Relaxed structures from a DFT study of amorphous CuAl2; melt-quenched

They can include metastable forms, forms that only their symmetry keeps from distorting, and reference structures, such as a clean host or a free molecule. Many lattices were held, and may come from another functional. Learned potentials proposed many of the starting structures, and made any amorphous part.

A cell of the glass (94 Al and 47 Cu atoms), relaxed in PBEsol with its volume free:
141
Lattice="12.7744 0 0 0 12.7744 0 0 0 12.7744" pbc="T T T"
Al 7.778 12.162 0.016
Al 5.897 5.725 0.084
Cu 7.461 1.897 0.256
Cu 12.61 5.718 0.253
Al 3.733 7.592 0.309
Cu 0.213 10.403 0.285
Cu 5.131 11.803 0.266
Cu 3.18 0.714 0.505
Cu 8.358 6.445 0.522
Al 9.007 8.8 0.587
Al 2.584 10.988 0.689
Cu 1.463 2.741 0.774
Al 2.337 5.428 0.842
Cu 6.435 8.088 0.758
Al 9.573 1.262 1.244
Cu 5.717 3.611 1.343
Al 8.432 4.074 1.291
Cu 4.538 9.619 1.388
Cu 11.177 4.049 1.456
Al 11.5 12.002 1.471
Al 5.503 1.129 1.627
Al 0.671 7.745 1.632
Al 10.608 6.747 1.739
Cu 11.241 9.31 1.731
Al 6.809 10.376 1.703
Cu 9.234 11.045 1.829
Al 12.169 1.821 2.202
Al 3.352 3.012 2.33
Al 4.597 5.658 2.523
Al 1.845 0.653 2.562
Al 0.698 4.402 2.654
Al 7.276 6.546 2.654
Al 4.324 11.747 2.743
Cu 7.412 2.255 2.759
Al 0.664 10.408 2.807
Al 2.884 8.913 2.919
Cu 2.245 6.439 3.144
Cu 9.867 2.819 3.182
Al 7.796 12.48 3.247
Al 8.778 9.022 3.333
Cu 10.207 0.279 3.446
Al 5.528 8.44 3.398
Al 11.112 4.875 3.842
Al 11.599 7.96 3.947
Al 10.902 10.644 3.879
Cu 12.629 12.624 3.852
Al 5.481 3.297 4.045
Al 8.023 4.365 4.038
Cu 9.378 6.698 3.966
Cu 5.735 0.812 4.089
Cu 6.608 10.528 4.234
Cu 2.304 11.833 4.4
Al 3.339 1.483 4.684
Cu 1.213 8.396 4.653
Al 3.197 4.717 4.761
Al 11.484 1.945 4.923
Al 8.535 1.636 5.033
Al 1.11 3.059 5.049
Al 5.853 5.854 5.006
Al 0.633 5.964 5.021
Al 3.536 7.438 5.173
Cu 7.369 8.081 5.169
Cu 0.25 10.625 5.336
Al 4.686 11.666 5.341
Al 8.789 10.713 5.471
Cu 9.795 3.759 5.643
Cu 9.747 8.393 5.832
Cu 7.145 12.488 5.797
Cu 11.067 6.259 5.926
Al 10.988 12.178 6.025
Al 2.631 9.993 6.114
Al 0.789 0.29 6.153
Al 8.595 6.062 6.197
Al 5.555 9.361 6.184
Al 12.077 8.605 6.544
Al 5.222 1.141 6.647
Al 4.68 3.71 6.733
Al 7.344 3.738 6.731
Cu 3.06 12.423 6.992
Cu 12.676 2.409 7.22
Al 10.228 1.815 7.251
Al 2.557 2.109 7.309
Al 1.655 7.607 7.306
Al 1.13 4.594 7.361
Al 6.261 6.983 7.421
Al 11.004 4.484 7.645
Al 3.727 5.939 7.579
Cu 3.881 8.413 7.623
Al 8.047 9.235 7.602
Al 7.655 1.132 7.732
Cu 8.982 11.818 7.68
Al 0.469 10.699 7.842
Al 6.318 11.464 7.9
Cu 12.408 6.525 8.029
Al 9.989 7.181 8.328
Al 10.617 10.139 8.288
Cu 11.747 12.695 8.406
Cu 8.022 5.493 8.491
Al 3.075 10.504 8.903
Al 1.514 0.107 8.961
Al 5.708 2.551 9.049
Al 4.265 0.31 9.067
Al 5.648 9.169 9.142
Al 8.428 3.195 9.161
Cu 1.144 2.806 9.324
Cu 9.594 0.888 9.399
Al 3.37 3.84 9.437
Cu 1.727 5.848 9.378
Cu 7.635 7.747 9.468
Al 12.526 8.529 9.461
Al 11.391 2.717 9.583
Al 5.654 5.365 9.606
Cu 10.034 4.811 9.941
Al 3.218 7.828 9.974
Al 8.837 11.354 10.204
Al 12.159 5.946 10.427
Cu 12.695 0.917 10.573
Al 7.528 1.053 10.633
Al 9.782 8.772 10.558
Al 12.173 11.158 10.579
Al 6.02 11.57 10.567
Al 7.989 5.892 10.969
Al 2.357 1.629 11.082
Cu 5.496 7.476 11.115
Cu 3.35 11.982 11.093
Cu 3.624 5.702 11.248
Al 1.646 9.687 11.172
Al 1.384 4.311 11.372
Al 7.258 9.263 11.418
Al 6.543 3.515 11.477
Al 5.053 1.175 11.594
Al 4.43 9.748 11.647
Al 10.538 0.329 11.65
Al 9.389 2.854 11.675
Cu 1.471 7.099 11.732
Al 11.882 8.233 12.198
Al 12.075 2.722 12.273
Al 10.29 5.356 12.278
Cu 10.363 10.656 12.301
Al 3.877 3.474 12.416
Al 0.705 0.196 12.752

A cell of the glass (94 Al and 47 Cu atoms), relaxed in PBEsol with its volume free:
141
Lattice="12.774 0 0 0 12.774 0 0 0 12.774" pbc="T T T"
Al 4.383 5.778 0.214
Al 4.054 3.029 0.287
Al 1.85 4.518 0.414
Al 3.354 8.568 0.398
Al 7.265 10.477 0.493
Al 9.934 11.745 0.627
Cu 7.764 0.141 0.856
Al 9.695 6.185 0.955
Al 0.43 11.265 1.047
Cu 3.754 0.534 1.098
Al 12.181 0.976 1.095
Al 8.044 3.972 1.064
Cu 6.946 6.212 1.052
Cu 4.862 10.279 1.163
Al 9.648 1.794 1.418
Al 6.111 1.854 1.601
Al 1.841 2.035 1.676
Al 12.071 3.555 1.672
Al 8.122 8.333 1.839
Cu 5.709 4.228 1.851
Cu 2.647 6.504 1.912
Al 1.12 8.625 1.885
Al 10.854 9.311 1.996
Al 12.699 6.188 2.057
Al 2.83 11.128 2.54
Al 5.722 12.136 2.493
Al 5.047 6.435 2.788
Cu 3.665 8.692 2.898
Cu 0.767 0.08 3.04
Al 11.097 12.05 2.983
Al 1.81 4.481 3.142
Al 8.659 10.817 3.074
Al 4.071 3.032 3.295
Al 9.66 3.868 3.289
Cu 10.506 6.121 3.285
Al 8.026 0.905 3.391
Al 7.888 6.022 3.353
Al 6.143 9.551 3.359
Cu 3.212 0.686 3.479
Cu 12.128 8.014 3.707
Al 11.281 1.82 3.789
Al 0.39 10.357 3.815
Al 6.916 3.382 4.028
Cu 12.275 4.286 4.019
Al 1.881 7.124 4.109
Al 9.577 8.266 4.138
Cu 5.552 1.147 4.184
Al 1.244 2.177 4.492
Cu 10.89 10.298 4.807
Cu 7.05 11.789 4.755
Al 4.819 7.809 4.998
Cu 2.092 11.919 4.966
Al 3.613 5.118 5.079
Al 4.583 11.501 5.1
Cu 9.11 2.373 5.201
Cu 6.16 5.546 5.235
Al 2.704 9.532 5.278
Al 9.585 12.607 5.282
Al 12.447 12.684 5.384
Al 11.316 6.274 5.578
Cu 5.01 3.169 5.679
Al 7.607 7.551 5.727
Al 8.787 4.9 5.785
Al 3.502 1.148 5.935
Cu 6.324 9.699 5.934
Al 0.974 4.744 6.023
Al 0.284 8.258 5.958
Al 11.234 3.431 6.104
Al 6.944 1.274 6.209
Cu 2.804 7.115 6.384
Cu 0.5 10.661 6.362
Al 9.9 9.015 6.76
Cu 2.853 3.333 6.938
Cu 6.98 3.705 6.938
Cu 11.129 1.133 7.028
Cu 10.664 11.377 7.148
Al 0.821 1.903 7.169
Al 7.96 11.491 7.182
Cu 9.522 6.654 7.35
Cu 5.55 7.481 7.303
Al 2.477 11.567 7.514
Al 9.029 2.473 7.616
Al 4.795 4.9 7.621
Al 5.183 12.448 7.558
Al 4.513 9.745 7.725
Cu 11.553 5.182 7.832
Cu 1.956 9.017 7.766
Al 0.879 6.574 8.023
Cu 5.249 2.248 8.12
Al 7.313 5.948 8.108
Al 7.437 9.039 8.111
Al 12.221 9.571 8.202
Cu 3.067 1.026 8.412
Al 12.637 12.359 8.468
Cu 0.974 4.105 8.556
Al 3.504 7.252 8.738
Al 9.857 0.174 8.998
Al 11.543 2.772 8.987
Al 7.181 0.807 9.129
Al 11.062 7.464 9.131
Cu 6.392 11.107 9.234
Al 9.554 4.97 9.325
Al 9.679 10.042 9.422
Al 3.123 3.287 9.473
Al 7.082 3.635 9.519
Cu 0.971 1.778 9.68
Cu 8.66 7.551 9.762
Al 6.013 7.667 9.87
Cu 9.264 2.542 9.995
Cu 1.873 12.207 9.986
Al 2.783 9.837 10.073
Al 4.315 12.287 10.059
Al 12.27 5.309 10.203
Al 0.919 7.963 10.213
Al 4.932 5.188 10.344
Al 2.214 5.513 10.496
Al 12.753 10.488 10.503
Al 5.152 2.09 10.701
Cu 7.472 9.477 10.77
Cu 10.604 11.695 10.975
Cu 3.889 7.413 11.112
Al 8.09 11.909 11.09
Cu 10.242 6.361 11.318
Al 5.142 10.109 11.296
Al 0.025 0.16 11.448
Al 7.7 5.887 11.406
Al 2.588 1.309 11.601
Al 10.404 1.237 11.668
Al 0.095 2.88 11.732
Al 7.686 1.963 11.857
Al 10.102 3.896 12.023
Cu 6.191 3.979 12.092
Al 9.401 8.693 12.142
Cu 1.187 9.365 12.269
Al 11.979 7.699 12.422
Al 2.812 11.384 12.441
Al 5.585 12.671 12.391
Cu 1.54 6.883 12.485
Cu 12.197 5.169 12.61
Al 6.047 8.067 12.647
Cu 11.47 10.042 12.563

A cell of the glass (94 Al and 47 Cu atoms), relaxed in PBEsol with its volume free:
141
Lattice="12.7574 0 0 0 12.7574 0 0 0 12.7574" pbc="T T T"
Al 3.266 0.057 0.012
Cu 9.292 4.569 0.027
Cu 5.57 10.03 0.247
Cu 7.585 11.595 0.159
Al 7.014 5.35 0.416
Al 11.198 8.797 0.434
Cu 1.754 4.633 0.591
Al 9.324 0.411 0.681
Cu 0.777 0.586 0.655
Cu 0.118 6.768 0.698
Cu 10.731 2.446 0.813
Al 9.134 6.917 0.841
Al 11.759 4.697 0.86
Al 2.589 6.982 0.955
Cu 0.922 9.019 1
Al 8.368 9.531 0.994
Al 2.696 2.4 1.1
Al 7.64 2.736 1.076
Al 5.825 0.099 1.224
Cu 5.09 6.475 1.495
Al 1.465 11.212 1.76
Cu 3.96 11.258 1.762
Cu 0.264 2.781 2.11
Al 4.218 8.849 2.127
Al 5.239 2.626 2.333
Al 11.675 0.555 2.422
Al 9.679 4.204 2.515
Al 3.579 4.778 2.538
Al 10.288 11.037 2.508
Al 6.926 7.838 2.573
Cu 9.884 8.546 2.616
Al 6.28 10.547 2.564
Cu 8.002 12.279 2.591
Al 11.335 6.601 2.719
Cu 9.191 1.733 2.814
Al 0.935 5.274 2.87
Al 6.605 4.875 3.067
Al 12.286 9.243 3.106
Al 1.587 0.718 3.179
Al 1.937 8.084 3.311
Al 4.432 0.304 3.524
Cu 3.166 2.537 3.645
Al 8.825 6.373 3.787
Al 6.981 1.425 4.006
Cu 11.199 2.532 3.985
Al 4.591 6.877 3.972
Al 2.855 10.754 3.986
Cu 0.298 11.481 4.002
Al 8.385 9.705 4.271
Al 0.796 2.924 4.602
Cu 6.665 11.722 4.689
Al 9.277 12.666 4.693
Al 8.975 3.078 4.946
Al 11.198 4.898 4.933
Cu 10.643 7.94 4.876
Al 5.24 9.654 4.87
Al 0.248 6.861 4.975
Al 5.145 3.505 5.056
Al 2.653 4.924 5.05
Al 11.961 0.44 5.32
Al 10.962 10.429 5.328
Al 6.951 7.626 5.406
Cu 7.339 5.027 5.524
Al 0.869 9.572 5.513
Cu 4.123 12.124 5.697
Al 2.852 7.6 5.851
Al 3.126 1.753 5.994
Al 1.677 12.095 6.228
Cu 7.042 2.619 6.35
Al 9.359 6.429 6.395
Cu 3.241 9.989 6.403
Al 5.156 5.83 6.538
Al 6.145 0.442 6.557
Al 11.267 2.73 6.601
Al 8.074 11.081 6.627
Cu 0.755 1.585 6.88
Al 0.876 4.123 6.938
Cu 9.257 8.87 6.924
Cu 10.309 12.114 6.96
Al 11.757 8.183 7.178
Cu 3.561 4.103 7.285
Cu 1.018 6.576 7.263
Al 4.998 8.45 7.262
Cu 5.668 10.874 7.292
Al 8.871 1.252 7.39
Al 8.65 4.095 7.508
Cu 7.254 6.922 7.754
Al 12.396 10.87 7.755
Al 11.157 5.115 7.853
Al 1.684 8.883 8.049
Al 5.272 2.411 8.135
Al 3.88 12.487 8.146
Al 3.274 6.612 8.409
Al 11.71 0.822 8.511
Al 7.242 9.272 8.51
Al 2.351 2.306 8.662
Cu 1.32 12.613 8.679
Al 6.486 4.935 8.937
Cu 10.286 2.865 9.008
Al 9.781 7.331 9.018
Al 9.527 10.678 8.99
Cu 1.737 4.841 9.117
Al 6.973 12.204 9.148
Cu 7.715 2.53 9.281
Al 12.652 6.676 9.402
Al 12.679 3.245 9.598
Cu 5.326 7.686 9.551
Al 4.759 10.214 9.624
Al 4.117 4.233 9.749
Cu 9.397 0.406 9.759
Al 9.055 4.793 10.144
Al 11.53 9.132 10.094
Al 1.226 10.52 10.095
Cu 11.652 11.652 10.084
Cu 2.977 8.537 10.191
Al 4.318 1.459 10.488
Al 7.569 7.038 10.452
Cu 3.135 11.958 10.45
Al 1.335 0.857 10.918
Cu 2.3 3.329 11.089
Al 2.744 6.088 11.104
Al 7.192 9.884 11.108
Cu 5.52 5.812 11.181
Al 6.53 3.487 11.252
Cu 11.08 3.86 11.297
Cu 5.484 11.938 11.335
Al 9.191 2.394 11.406
Cu 0.384 5.264 11.356
Cu 9.401 8.488 11.387
Al 7.17 0.86 11.484
Al 0.864 8.101 11.493
Al 11.372 0.781 11.646
Al 10.92 6.434 11.573
Al 9.818 11.022 11.78
Al 4.575 7.978 12.034
Al 2.935 10.082 12.344
Al 0.296 2.799 12.359
Al 12.54 11.084 12.453
Cu 5.124 2.028 12.721
Al 4.256 4.377 12.716
Cu 6.916 7.805 12.717
